Relaxed point defects in TaAsMg4Cu6O12 (C2/m)

Each is one defect in a periodic cell, named by the atoms that it adds and removes. Nearby atoms may have rearranged, and its site needn't be the most stable one. Unless it was free, the lattice is the bulk crystal's, which may come from another functional.

One O vacancy (As4Cu24Mg16O47Ta4, charge +2), loosely relaxed in r2SCAN:
95
Lattice="-1.5629 0 10.3952 -0.7814 9.1219 5.1976 -11.5295 0 0.0268" pbc="T T T"
Ta -0.031 0.003 0.011
O -10.643 1.482 1.056
O -4.942 0.002 1.203
Cu -3.106 0.005 1.443
Cu -8.869 1.389 1.541
O -1.251 0.002 1.624
O -7.025 1.355 1.702
Mg -0.517 1.698 2.484
As -6.137 0.002 2.625
Mg -6.151 3.001 2.61
O -5.267 1.371 3.546
O -11.072 3.182 3.521
O -11.041 5.914 3.58
O -5.258 4.556 3.686
Cu -9.18 0.111 3.846
Cu -3.443 1.376 3.797
Cu -9.246 3.047 3.807
Cu -3.426 4.564 3.751
Cu -9.223 5.946 3.852
O -7.305 0 4.044
O -1.588 4.553 3.978
O -1.606 1.442 4.141
O -7.455 3.069 4.236
O -7.443 6.037 4.234
Mg -6.522 1.487 5.214
Mg -12.271 3.072 5.196
Ta -6.531 4.553 5.213
Mg -12.281 6.011 5.221
Mg -6.562 7.638 5.215
O -11.434 1.38 6.119
O -5.622 3.072 6.198
O -5.655 6.055 6.19
O -11.423 7.648 6.259
O -5.756 0 6.408
Cu -9.61 1.321 6.412
O -11.47 4.528 6.41
Cu -3.866 5.91 6.531
Cu -3.825 3.111 6.595
Cu -3.967 0.005 6.726
Cu -9.644 4.552 6.659
O -7.819 4.556 6.742
O -2.045 5.832 6.785
Cu -9.652 7.746 6.754
O -2.146 0.003 6.922
O -7.818 1.358 6.856
O -1.984 3.134 6.853
O -7.806 7.772 6.904
Mg -1.3 7.425 7.68
Mg -6.943 2.997 7.81
As -12.694 4.532 7.803
Mg -6.931 6.124 7.809
Mg -12.637 1.593 7.905
O -6.097 1.361 8.738
O -11.851 5.941 8.716
O -6.049 7.757 8.746
O -11.821 3.211 8.775
O -11.809 0 8.931
O -6.04 4.566 8.883
Cu -4.207 4.551 8.949
Cu -10.003 3.185 9.044
Cu -10.024 6.059 8.996
Cu -4.226 7.752 9.001
Cu -4.274 1.429 9.055
O -8.165 -0.001 9.215
O -2.369 4.569 9.176
O -2.387 7.68 9.338
O -8.225 3.085 9.429
O -8.235 6.054 9.431
O -2.464 1.499 9.463
Mg -7.344 1.486 10.41
Mg -13.064 3.114 10.419
Ta -7.314 4.57 10.409
Mg -13.051 6.052 10.394
Mg -7.311 7.636 10.411
Ta -1.897 9.119 10.568
O -12.218 7.743 11.321
O -6.437 3.069 11.386
O -6.405 6.05 11.393
O -12.252 4.598 11.609
Cu -10.395 7.784 11.642
Cu -4.648 3.207 11.733
Cu -4.608 6.008 11.788
Cu -10.425 4.579 11.856
O -8.599 4.567 11.939
O -2.826 3.291 11.986
O -2.77 5.988 12.05
O -8.596 7.759 12.061
As -13.475 4.594 13.001
Mg -7.721 6.125 13.008
As -7.741 9.12 13.009
Mg -13.42 7.53 13.099
O -6.874 7.763 13.942
Cu -10.759 9.113 14.18
Cu -5.053 7.701 14.261
O -3.242 7.625 14.661

One O vacancy (As4Cu24Mg16O47Ta4, charge +1, atomic moments summing to 0.6 μB), relaxed in r2SCAN:
95
Lattice="-1.5629 0 10.3952 -0.7814 9.1219 5.1976 -11.5295 0 0.0268" pbc="T T T"
Ta -0.006 0.003 0.003
O -10.632 1.492 1.012
O -4.941 0.003 1.22
Cu -3.101 0.008 1.455
Cu -8.86 1.398 1.517
O -1.241 0.003 1.598
O -7.017 1.36 1.696
Mg -0.427 1.65 2.526
As -6.165 0.003 2.635
Mg -6.147 2.997 2.616
O -11.064 3.2 3.536
O -5.285 1.363 3.564
O -11.049 5.917 3.569
O -5.262 4.561 3.687
Cu -3.449 1.376 3.8
Cu -9.237 3.061 3.808
Cu -3.43 4.565 3.754
Cu -9.227 5.956 3.848
Cu -9.336 0.045 3.881
O -7.383 0.002 4.024
O -1.595 4.556 3.984
O -1.609 1.453 4.148
O -7.447 3.074 4.236
O -7.442 6.044 4.238
Mg -6.554 1.479 5.209
Mg -12.277 3.08 5.203
Ta -6.541 4.556 5.215
Mg -12.296 6.025 5.215
Mg -6.554 7.644 5.223
Ta -0.97 0.002 5.31
O -11.429 1.438 6.169
O -5.637 3.07 6.196
O -5.65 6.052 6.194
O -11.414 7.637 6.215
O -5.754 0.001 6.405
O -11.476 4.545 6.408
Cu -9.608 1.348 6.453
Cu -3.841 3.123 6.589
Cu -3.86 5.942 6.554
Cu -3.949 0.005 6.685
Cu -9.647 4.567 6.664
O -7.817 4.559 6.747
Cu -9.642 7.732 6.721
O -2.112 0.003 6.82
O -2.005 3.165 6.848
O -2.036 5.874 6.813
O -7.808 1.36 6.867
O -7.798 7.766 6.897
Mg -1.214 7.474 7.72
As -6.955 0.001 7.816
Mg -6.944 2.996 7.813
As -12.695 4.545 7.805
Mg -6.927 6.128 7.815
Mg -12.657 1.593 7.872
O -6.09 1.361 8.746
O -11.845 5.927 8.731
O -11.83 3.209 8.766
O -6.067 7.765 8.764
O -11.814 0.001 8.901
O -6.044 4.562 8.883
Cu -4.265 1.423 9.032
Cu -10.008 3.18 9.048
Cu -4.212 4.55 8.952
Cu -10.018 6.041 9.007
Cu -4.231 7.757 9.003
O -8.16 -0.001 9.22
O -2.376 4.567 9.182
O -2.389 7.674 9.344
O -2.463 1.49 9.431
O -8.224 3.08 9.435
O -8.228 6.049 9.432
Mg -7.337 1.481 10.418
Mg -13.078 3.102 10.413
Ta -7.32 4.568 10.413
Mg -13.058 6.046 10.4
Mg -7.341 7.646 10.407
O -6.431 3.072 11.39
O -6.418 6.054 11.392
O -12.212 7.688 11.37
O -12.258 4.583 11.607
Cu -10.396 7.758 11.694
Cu -4.64 3.175 11.756
Cu -4.623 5.995 11.783
Cu -10.428 4.569 11.859
O -8.597 4.564 11.945
O -2.815 3.249 12.012
O -2.789 5.959 12.044
O -8.588 7.759 12.071
As -13.477 4.58 13.003
Mg -7.72 6.128 13.013
Mg -13.443 7.532 13.07
O -6.869 7.765 13.947
Cu -5.045 7.708 14.235
Cu -10.761 9.115 14.17
O -3.243 7.636 14.631

One Mg vacancy (As4Cu24Mg15O48Ta4, charge -2), loosely relaxed in r2SCAN:
95
Lattice="-1.5629 0 10.3952 -0.7814 9.1219 5.1976 -11.5295 0 0.0268" pbc="T T T"
Ta -0.018 0.046 0.095
Cu -8.806 1.436 1.382
O -6.995 1.362 1.675
Mg -6.156 2.997 2.61
As -0.393 4.542 2.598
O -5.317 1.363 3.543
O -11.043 3.317 3.611
O -11.074 5.962 3.555
O -5.284 4.565 3.677
Cu -3.505 1.439 3.833
Cu -9.246 3.188 3.811
Cu -3.442 4.571 3.759
Cu -9.26 6.003 3.831
O -1.625 4.58 4.013
O -7.448 3.065 4.224
O -7.452 6.054 4.227
O -1.787 1.484 4.355
Ta -0.766 0.048 5.097
Mg -0.779 3.065 5.135
Mg -6.547 1.48 5.208
Ta -6.568 4.56 5.201
Mg -0.791 6.064 5.172
Mg -6.551 7.64 5.207
O -11.399 1.495 6.188
O -5.655 3.078 6.184
O -5.657 6.042 6.184
O -11.403 7.616 6.213
O -5.723 0.002 6.4
O -11.496 4.557 6.414
O -5.739 9.12 6.399
Cu -9.622 1.408 6.603
Cu -3.853 3.13 6.589
Cu -3.855 5.972 6.58
Cu -9.618 7.692 6.583
Cu -9.67 4.558 6.661
O -7.826 4.559 6.745
O -2.124 8.944 6.656
Cu -3.917 9.052 6.653
O -7.791 1.363 6.866
O -2.028 3.186 6.859
O -2.033 5.901 6.857
O -7.792 7.754 6.871
As -6.937 0.003 7.807
Mg -1.172 1.524 7.796
Mg -6.939 2.995 7.807
As -1.173 4.542 7.794
Mg -6.937 6.123 7.808
Mg -1.174 7.549 7.796
As -6.937 9.118 7.807
O -6.086 1.365 8.747
O -6.081 7.755 8.746
O -11.847 3.189 8.761
O -11.844 5.901 8.76
O -6.05 4.558 8.87
Cu -4.254 1.413 9.009
Cu -10.024 3.134 9.033
Cu -4.207 4.551 8.956
Cu -10.021 5.975 9.03
Cu -4.257 7.697 9.037
O -11.752 8.946 8.962
Cu -9.959 9.049 8.963
O -8.151 0 9.214
O -2.381 4.555 9.202
O -8.136 9.117 9.214
O -2.477 1.498 9.427
O -8.221 3.077 9.431
O -8.218 6.042 9.43
O -2.472 7.618 9.407
Mg -7.328 1.48 10.406
Ta -7.311 4.558 10.413
Mg -13.085 6.065 10.444
Mg -7.324 7.64 10.408
Mg -13.097 3.066 10.484
O -12.087 1.485 11.261
O -6.427 3.066 11.391
O -6.426 6.054 11.387
O -12.203 7.648 11.42
O -12.251 4.583 11.606
Cu -4.629 3.181 11.813
Cu -4.619 5.996 11.783
Cu -10.415 7.718 11.798
Cu -4.656 9.119 11.826
Cu -10.434 4.579 11.859
O -8.592 4.564 11.939
O -2.831 9.111 11.923
O -2.831 3.313 12.009
O -2.805 5.962 12.059
O -8.571 7.762 12.066
Mg -7.718 6.13 13.006
Mg -1.955 7.594 12.992
O -6.865 7.764 13.945
O -12.605 9.11 14.089
Cu -5.024 7.722 14.218
Cu -10.781 9.113 14.186
O -3.236 7.645 14.59

One Ta vacancy (As4Cu24Mg16O48Ta3, charge -5), loosely relaxed in r2SCAN:
95
Lattice="-1.5629 0 10.3952 -0.7814 9.1219 5.1976 -11.5295 0 0.0268" pbc="T T T"
O -10.496 1.749 1.142
O -4.945 0 1.177
Cu -8.8 1.495 1.413
Cu -3.115 0.002 1.454
O -6.967 1.363 1.672
O -1.414 0.001 1.791
Mg -11.875 1.48 2.482
Mg -6.142 2.992 2.609
O -11.055 5.905 3.55
O -5.287 1.362 3.552
O -11.068 3.21 3.583
O -11.003 0 3.735
O -5.277 4.562 3.674
Cu -3.437 1.401 3.756
Cu -9.237 3.106 3.764
Cu -3.42 4.628 3.756
Cu -9.247 5.996 3.833
O -1.596 4.529 4.004
O -1.676 1.506 4.243
O -7.43 3.062 4.225
O -7.438 6.04 4.233
Ta -0.782 -0.001 5.195
Mg -6.546 1.472 5.208
Mg -0.782 3.078 5.197
Ta -6.547 4.552 5.209
Mg -0.782 6.176 5.195
Mg -6.545 7.641 5.21
O -11.417 1.505 6.177
O -5.661 3.063 6.194
O -5.653 6.04 6.185
O -11.278 7.373 6.339
O -5.749 0 6.407
O -11.496 4.53 6.414
Cu -3.844 5.99 6.583
Cu -9.582 7.623 6.612
Cu -3.91 0.002 6.706
Cu -9.656 1.398 6.657
Cu -3.856 3.098 6.663
Cu -9.673 4.627 6.659
O -7.816 4.562 6.743
O -2.023 3.209 6.839
O -7.807 1.363 6.864
O -2.038 5.903 6.868
O -7.748 7.754 6.87
Mg -12.658 7.642 7.678
As -6.96 0 7.819
Mg -6.952 2.992 7.807
As -1.172 4.56 7.795
Mg -6.923 6.127 7.807
As -6.915 9.12 7.796
Mg -1.214 1.479 7.937
O -6.126 1.365 8.744
O -11.835 3.217 8.749
O -11.851 5.913 8.777
O -6.067 7.757 8.75
O -6.058 4.557 8.872
Cu -9.964 9.118 8.91
Cu -4.292 1.497 9.002
Cu -10.029 3.132 9.035
Cu -4.201 4.492 8.955
Cu -10.018 6.019 8.956
Cu -4.218 7.721 8.956
O -2.378 4.59 9.201
O -8.125 9.119 9.209
O -2.596 1.748 9.276
O -8.22 3.08 9.431
O -8.213 6.056 9.422
O -2.458 7.615 9.44
Mg -7.328 1.478 10.406
Mg -1.563 2.944 10.394
Ta -7.326 4.567 10.407
Mg -1.563 6.043 10.393
Mg -7.328 7.647 10.407
O -6.435 3.078 11.383
O -6.443 6.058 11.391
O -12.198 7.615 11.373
O -12.278 4.592 11.611
Cu -4.626 3.124 11.786
Cu -10.454 4.492 11.857
O -8.597 4.556 11.941
Cu -4.637 6.016 11.855
Cu -10.437 7.718 11.859
O -2.871 9.121 11.882
O -2.805 5.91 12.034
O -2.818 3.217 12.068
O -8.587 7.756 12.063
As -1.953 4.561 12.993
Mg -7.732 6.127 13.005
Mg -1.998 7.641 13.135
O -12.459 9.12 13.825
O -6.908 7.756 13.942
Cu -5.074 7.625 14.202
Cu -10.759 9.117 14.163
O -8.929 9.119 14.438
O -3.379 7.372 14.474

One Ta vacancy (As4Cu24Mg16O48Ta3, charge -4, atomic moments summing to 0.9 μB), loosely relaxed in r2SCAN:
95
Lattice="-1.5629 0 10.3952 -0.7814 9.1219 5.1976 -11.5295 0 0.0268" pbc="T T T"
O -10.512 1.732 1.136
O -4.951 0 1.184
Cu -8.816 1.461 1.393
Cu -3.123 0.005 1.466
O -6.987 1.361 1.67
O -1.416 0.001 1.77
Mg -11.896 1.483 2.494
As -6.142 0 2.6
Mg -6.148 2.992 2.61
O -5.293 1.362 3.549
O -11.071 3.205 3.575
O -11.053 5.902 3.551
O -5.275 4.561 3.675
Cu -3.445 1.402 3.771
Cu -9.244 3.121 3.787
Cu -3.421 4.595 3.756
Cu -9.243 5.993 3.826
O -1.599 4.536 4.005
O -1.679 1.502 4.24
O -7.438 3.065 4.225
O -7.438 6.045 4.231
Ta -0.782 -0.001 5.195
Mg -6.546 1.474 5.209
Mg -0.783 3.076 5.196
Ta -6.548 4.555 5.208
Mg -0.782 6.156 5.195
Mg -6.544 7.642 5.209
O -11.413 1.502 6.178
O -5.656 3.066 6.193
O -5.655 6.043 6.187
O -11.291 7.384 6.334
O -5.743 0.001 6.406
O -11.495 4.537 6.413
Cu -9.646 1.396 6.639
Cu -3.85 3.113 6.639
Cu -3.849 5.986 6.588
Cu -9.596 7.657 6.591
Cu -3.905 0.003 6.681
O -2.086 0 6.691
Cu -9.672 4.599 6.66
O -7.819 4.561 6.743
O -2.022 3.201 6.847
O -7.799 1.36 6.869
O -2.041 5.901 6.866
O -7.765 7.758 6.869
Mg -12.679 7.638 7.69
Mg -6.948 2.992 7.809
As -1.173 4.56 7.794
Mg -6.927 6.128 7.808
Mg -1.194 1.482 7.924
O -6.108 1.362 8.747
O -6.074 7.76 8.747
O -11.833 3.22 8.75
O -11.853 5.918 8.769
O -6.055 4.559 8.873
O -11.788 9.12 8.924
Cu -9.969 9.117 8.932
Cu -4.277 1.463 9.023
Cu -10.025 3.134 9.029
Cu -4.202 4.52 8.955
Cu -10.025 6.004 8.979
Cu -4.227 7.723 8.974
O -2.379 4.582 9.204
O -8.131 9.119 9.21
O -2.582 1.734 9.283
O -8.22 3.076 9.43
O -8.219 6.053 9.423
O -2.46 7.619 9.437
Mg -7.329 1.477 10.407
Mg -13.091 2.965 10.422
Ta -7.325 4.565 10.407
Mg -1.563 6.045 10.393
Mg -7.328 7.646 10.407
O -6.436 3.075 11.385
O -6.437 6.055 11.391
O -12.195 7.618 11.375
O -12.275 4.586 11.611
Cu -4.631 3.128 11.791
Cu -4.63 6.001 11.83
Cu -10.429 7.717 11.842
Cu -10.452 4.524 11.859
O -8.599 4.558 11.94
O -2.804 5.917 12.041
O -2.821 3.218 12.065
O -8.58 7.758 12.067
As -1.954 4.561 12.992
Mg -7.727 6.128 13.007
As -7.731 9.12 13.017
Mg -1.977 7.638 13.121
O -12.458 9.12 13.846
O -6.886 7.758 13.946
Cu -10.75 9.115 14.149
Cu -5.055 7.658 14.221
O -8.922 9.119 14.432
O -3.36 7.391 14.481

One As vacancy (As3Cu24Mg16O48Ta4, charge -5), loosely relaxed in r2SCAN:
95
Lattice="-1.5629 0 10.3952 -0.7814 9.1219 5.1976 -11.5295 0 0.0268" pbc="T T T"
Ta -0.001 0 -0.001
O -10.619 1.467 0.998
O -4.952 0.019 1.199
Cu -3.099 0.115 1.428
Cu -8.853 1.443 1.431
O -7.016 1.365 1.679
As -6.156 0.003 2.61
Mg -0.392 1.718 2.598
Mg -6.157 3.002 2.61
O -5.298 1.366 3.541
O -5.262 4.561 3.604
Cu -9.214 0.105 3.795
Cu -3.46 1.442 3.79
O -10.879 2.824 3.818
O -10.878 6.302 3.821
O -7.361 0.016 4.022
Cu -9.159 2.902 4.04
Cu -9.159 6.222 4.043
Cu -3.48 4.564 4.058
O -1.695 1.467 4.225
O -7.341 3.097 4.278
O -7.34 6.025 4.278
O -1.774 4.561 4.357
Mg -12.258 3.13 5.142
Mg -12.259 5.993 5.141
Ta -0.783 0 5.196
Mg -6.523 1.482 5.22
Ta -6.378 4.561 5.229
Mg -6.522 7.639 5.221
O -5.613 3.023 6.248
O -5.612 6.098 6.249
O -11.416 1.448 6.253
O -11.417 7.675 6.257
Cu -9.605 1.425 6.5
Cu -3.796 3.196 6.535
O -11.444 4.564 6.469
Cu -3.795 5.916 6.527
Cu -9.606 7.689 6.508
Cu -9.614 4.571 6.628
O -2.06 0.056 6.72
O -7.76 4.561 6.706
O -2.062 9.064 6.719
O -7.781 1.356 6.862
O -1.996 3.184 6.872
O -1.997 5.936 6.874
O -7.779 7.764 6.865
Mg -1.172 1.558 7.796
Mg -6.94 3.002 7.807
As -1.175 4.56 7.797
Mg -6.937 6.12 7.808
Mg -1.176 7.563 7.796
O -11.879 3.185 8.745
O -11.881 5.936 8.746
O -6.098 1.357 8.751
O -6.096 7.765 8.753
O -11.814 0.057 8.899
O -6.119 4.56 8.91
O -11.815 9.064 8.899
Cu -4.266 4.55 8.989
Cu -4.271 1.431 9.109
Cu -10.08 3.205 9.091
O -2.435 4.557 9.15
Cu -10.08 5.925 9.083
Cu -4.273 7.697 9.118
O -2.461 1.445 9.362
O -8.264 3.023 9.367
O -8.263 6.099 9.368
O -2.462 7.674 9.366
Mg -7.354 1.482 10.395
Ta -7.501 4.56 10.388
Mg -7.353 7.64 10.397
Mg -1.619 3.128 10.476
Mg -1.62 5.991 10.476
O -6.536 3.097 11.338
O -12.104 4.56 11.261
O -6.536 6.024 11.338
O -12.182 7.654 11.393
Cu -4.717 2.9 11.574
Cu -10.398 4.557 11.557
Cu -4.717 6.219 11.577
O -6.514 9.105 11.593
O -2.998 2.819 11.798
O -2.998 6.298 11.801
Cu -10.416 7.68 11.828
Cu -4.661 9.016 11.823
O -8.615 4.561 12.013
O -8.579 7.755 12.075
Mg -7.72 6.119 13.005
Mg -1.956 7.405 12.994
As -7.719 9.118 13.005
O -6.86 7.756 13.937
Cu -5.023 7.678 14.187
Cu -10.776 9.006 14.191
O -8.923 9.103 14.417
O -3.258 7.655 14.622

One As vacancy (As3Cu24Mg16O48Ta4, charge -4, atomic moments summing to 1 μB), loosely relaxed in r2SCAN:
95
Lattice="-1.5629 0 10.3952 -0.7814 9.1219 5.1976 -11.5295 0 0.0268" pbc="T T T"
Ta -0.001 -0.001 -0.001
O -10.617 1.466 0.994
O -4.95 0.015 1.201
Cu -3.1 0.09 1.428
Cu -8.849 1.427 1.411
O -7.017 1.363 1.677
As -6.157 0.003 2.61
Mg -0.399 1.695 2.595
Mg -6.158 3.001 2.611
O -5.3 1.364 3.543
O -5.263 4.56 3.626
Cu -9.214 0.082 3.786
Cu -3.465 1.431 3.802
O -10.898 2.844 3.801
O -10.891 6.285 3.808
O -7.365 0.013 4.02
Cu -9.18 2.928 4.008
Cu -3.457 4.562 3.985
Cu -9.173 6.206 4.015
O -1.698 1.465 4.231
O -7.364 3.09 4.267
O -1.762 4.564 4.344
O -7.359 6.032 4.268
Ta -0.782 -0.001 5.197
Mg -6.522 1.482 5.218
Mg -12.265 3.122 5.152
Ta -6.426 4.562 5.224
Mg -12.256 6.003 5.15
Mg -6.521 7.64 5.22
O -11.415 1.454 6.246
O -5.615 3.04 6.233
O -5.613 6.08 6.235
O -11.415 7.671 6.251
Cu -9.61 1.414 6.528
Cu -3.8 3.184 6.549
O -11.453 4.563 6.464
Cu -3.798 5.93 6.538
Cu -9.609 7.697 6.525
Cu -9.629 4.572 6.647
O -2.058 0.042 6.723
O -7.777 4.562 6.714
O -2.061 9.071 6.721
O -7.782 1.357 6.863
O -1.998 3.185 6.869
O -1.998 5.935 6.868
O -7.781 7.761 6.865
Mg -1.172 1.557 7.796
Mg -6.94 2.999 7.807
As -1.174 4.561 7.796
Mg -6.937 6.123 7.809
Mg -1.174 7.563 7.795
O -11.877 3.187 8.749
O -11.878 5.936 8.75
O -6.097 1.36 8.751
O -6.095 7.764 8.754
O -11.814 0.048 8.896
O -6.102 4.56 8.902
O -11.817 9.078 8.896
Cu -4.25 4.55 8.97
Cu -4.268 1.424 9.091
Cu -10.078 3.192 9.08
Cu -10.076 5.938 9.069
Cu -4.267 7.707 9.09
O -2.425 4.559 9.153
O -2.461 1.448 9.365
O -8.263 3.041 9.382
O -8.261 6.082 9.384
O -2.462 7.667 9.372
Mg -7.356 1.481 10.397
Ta -7.452 4.559 10.394
Mg -7.354 7.64 10.399
Mg -1.62 3.118 10.467
Mg -1.612 5.999 10.465
O -6.52 3.089 11.349
O -12.115 4.558 11.274
O -6.514 6.032 11.35
O -12.178 7.655 11.389
Cu -4.705 2.915 11.6
Cu -10.419 4.56 11.63
Cu -4.698 6.193 11.609
O -6.51 9.108 11.597
O -2.987 2.84 11.812
O -2.979 6.278 11.816
Cu -10.411 7.689 11.817
Cu -4.661 9.039 11.831
O -8.615 4.562 11.992
O -8.577 7.756 12.075
Mg -7.719 6.12 13.007
Mg -13.478 7.425 13.024
As -7.719 9.118 13.006
O -6.86 7.758 13.94
Cu -5.027 7.694 14.207
Cu -10.776 9.029 14.189
O -8.926 9.104 14.416
O -3.258 7.655 14.623

One interstitial O atom (As4Cu24Mg16O49Ta4, charge -2), loosely relaxed in r2SCAN:
97
Lattice="-1.5629 0 10.3952 -0.7814 9.1219 5.1976 -11.5295 0 0.0268" pbc="T T T"
O -10.637 1.461 1
O -4.973 0.015 1.19
Cu -8.84 1.409 1.37
O -1.29 0.003 1.555
O -7.023 1.383 1.658
As -6.165 0.011 2.604
Mg -11.873 1.569 2.643
Mg -6.217 3.013 2.587
As -11.863 4.558 2.647
O -5.29 4.559 3.398
O -5.309 1.359 3.53
O -10.985 3.194 3.586
Cu -3.403 4.548 3.627
O -10.988 5.925 3.585
Cu -3.485 1.415 3.804
Cu -9.14 3.229 3.945
Cu -9.141 5.897 3.94
O -7.388 0.015 4.015
O -1.544 4.556 3.985
O -1.684 1.515 4.206
O -7.326 3.139 4.271
O -7.328 5.985 4.27
Mg -6.602 1.497 5.202
Mg -12.282 3.084 5.239
Mg -12.285 6.033 5.237
Mg -6.6 7.624 5.204
Ta -6.063 4.563 5.257
O -4.11 4.557 5.509
O -11.428 1.46 6.194
O -11.428 7.655 6.196
O -5.698 2.874 6.302
O -5.696 6.246 6.302
O -11.43 4.56 6.426
Cu -9.547 4.563 6.543
Cu -3.921 0.095 6.648
Cu -9.645 1.369 6.589
Cu -9.645 7.743 6.597
Cu -3.846 2.941 6.735
O -7.703 4.561 6.681
Cu -3.848 6.171 6.739
Cu -3.919 9.029 6.65
O -7.843 1.312 6.876
O -1.965 3.18 6.894
O -1.967 5.937 6.893
O -7.842 7.809 6.878
Mg -12.668 1.564 7.838
Mg -7.01 2.997 7.772
As -12.674 4.56 7.829
Mg -7.007 6.125 7.772
Mg -12.668 7.552 7.838
O -6.116 1.345 8.74
O -6.112 7.779 8.741
O -11.817 3.199 8.792
O -6.02 4.561 8.85
O -11.816 5.919 8.792
O -11.833 -0.001 8.911
Cu -4.262 1.474 8.913
Cu -4.258 7.647 8.91
O -11.835 9.118 8.912
Cu -4.186 4.56 8.954
Cu -9.997 5.964 9.049
Cu -9.998 9.119 8.99
Cu -9.999 3.158 9.053
O -2.353 4.558 9.22
O -2.468 1.506 9.418
O -8.208 3.085 9.418
O -8.205 6.037 9.418
O -2.466 7.609 9.416
Ta -1.644 0 10.391
Mg -7.336 1.483 10.389
Mg -13.073 3.078 10.433
Ta -7.222 4.56 10.407
Mg -13.072 6.041 10.432
Mg -7.335 7.639 10.39
Ta -1.65 9.118 10.388
O -6.396 3.046 11.363
O -6.396 6.075 11.365
O -12.201 7.658 11.395
O -12.246 4.561 11.616
O -6.538 9.108 11.584
Cu -4.603 3.183 11.837
Cu -10.427 4.564 11.814
O -8.617 4.561 11.819
Cu -4.604 5.93 11.838
Cu -10.405 7.706 11.773
O -2.855 9.115 11.95
O -2.752 3.19 12.072
O -2.754 5.926 12.072
O -8.586 7.737 12.054
Mg -7.778 6.108 12.983
Mg -13.438 7.55 13.037
As -7.729 9.11 12.999
O -6.871 7.766 13.926
Cu -5.047 7.72 14.202
Cu -10.779 9.114 14.187
O -8.95 9.103 14.411
O -3.246 7.607 14.602

One interstitial O atom (As4Cu24Mg16O49Ta4, charge -1, atomic moments summing to 1 μB), loosely relaxed in r2SCAN:
97
Lattice="-1.5629 0 10.3952 -0.7814 9.1219 5.1976 -11.5295 0 0.0268" pbc="T T T"
O -10.64 1.467 1.005
O -4.96 0.006 1.194
Cu -8.841 1.402 1.378
O -7.02 1.371 1.657
As -6.162 0.006 2.606
Mg -11.883 1.566 2.644
Mg -6.223 3.001 2.582
As -11.866 4.559 2.651
O -5.287 4.559 3.404
O -5.306 1.358 3.532
O -11.001 3.197 3.584
Cu -3.419 4.547 3.604
O -11.003 5.923 3.583
Cu -3.483 1.392 3.804
Cu -9.156 3.223 3.939
Cu -9.156 5.901 3.933
O -7.38 0.013 4.016
O -1.561 4.556 3.987
O -1.688 1.507 4.211
O -7.337 3.143 4.271
O -7.336 5.979 4.27
Mg -6.593 1.498 5.207
Mg -12.287 3.084 5.242
Ta -6.115 4.56 5.241
Mg -12.292 6.034 5.239
Mg -6.593 7.623 5.206
Ta -0.837 9.12 5.197
O -4.051 4.558 5.419
O -11.424 1.465 6.198
O -11.424 7.651 6.199
O -5.681 2.916 6.296
O -5.681 6.205 6.294
O -11.434 4.562 6.428
Cu -9.555 4.565 6.546
Cu -9.636 1.38 6.592
Cu -9.636 7.733 6.599
O -2.074 -0.001 6.747
Cu -3.915 0.066 6.656
Cu -3.844 3.012 6.732
O -7.711 4.562 6.675
Cu -3.846 6.109 6.728
Cu -3.912 9.058 6.651
O -2.073 9.119 6.747
O -7.83 1.324 6.876
O -1.969 3.187 6.899
O -1.972 5.932 6.898
O -7.828 7.797 6.877
Mg -12.667 1.565 7.84
Mg -7.005 3 7.776
As -12.665 4.56 7.835
Mg -7.002 6.121 7.776
Mg -12.668 7.554 7.84
O -6.106 1.353 8.741
O -6.102 7.77 8.741
O -11.818 3.198 8.794
O -11.818 5.921 8.792
Cu -4.262 1.475 8.937
O -6.018 4.561 8.861
Cu -4.259 7.649 8.93
O -11.831 9.12 8.91
Cu -4.185 4.561 8.969
Cu -9.992 9.119 8.989
Cu -10 3.153 9.054
Cu -9.999 5.97 9.05
O -2.355 4.559 9.222
O -2.471 1.5 9.418
O -8.207 3.084 9.423
O -8.206 6.037 9.423
O -2.471 7.616 9.417
Mg -7.332 1.478 10.393
Mg -13.075 3.077 10.433
Ta -7.25 4.56 10.401
Mg -13.074 6.041 10.433
Mg -7.331 7.643 10.394
Ta -1.624 9.119 10.394
O -6.394 3.051 11.371
O -6.395 6.069 11.37
O -12.204 7.653 11.4
O -12.256 4.56 11.621
O -6.526 9.116 11.589
Cu -4.602 3.151 11.803
Cu -10.433 4.565 11.831
O -8.617 4.561 11.837
Cu -4.601 5.949 11.79
Cu -10.405 7.712 11.778
O -2.772 3.194 12.076
O -2.773 5.92 12.074
O -8.583 7.748 12.054
Mg -7.783 6.119 12.977
Mg -13.449 7.552 13.038
As -7.726 9.116 13.001
O -6.868 7.765 13.928
O -12.611 9.12 14.106
Cu -5.046 7.738 14.201
Cu -10.774 9.116 14.186
O -8.944 9.106 14.411
O -3.251 7.614 14.607
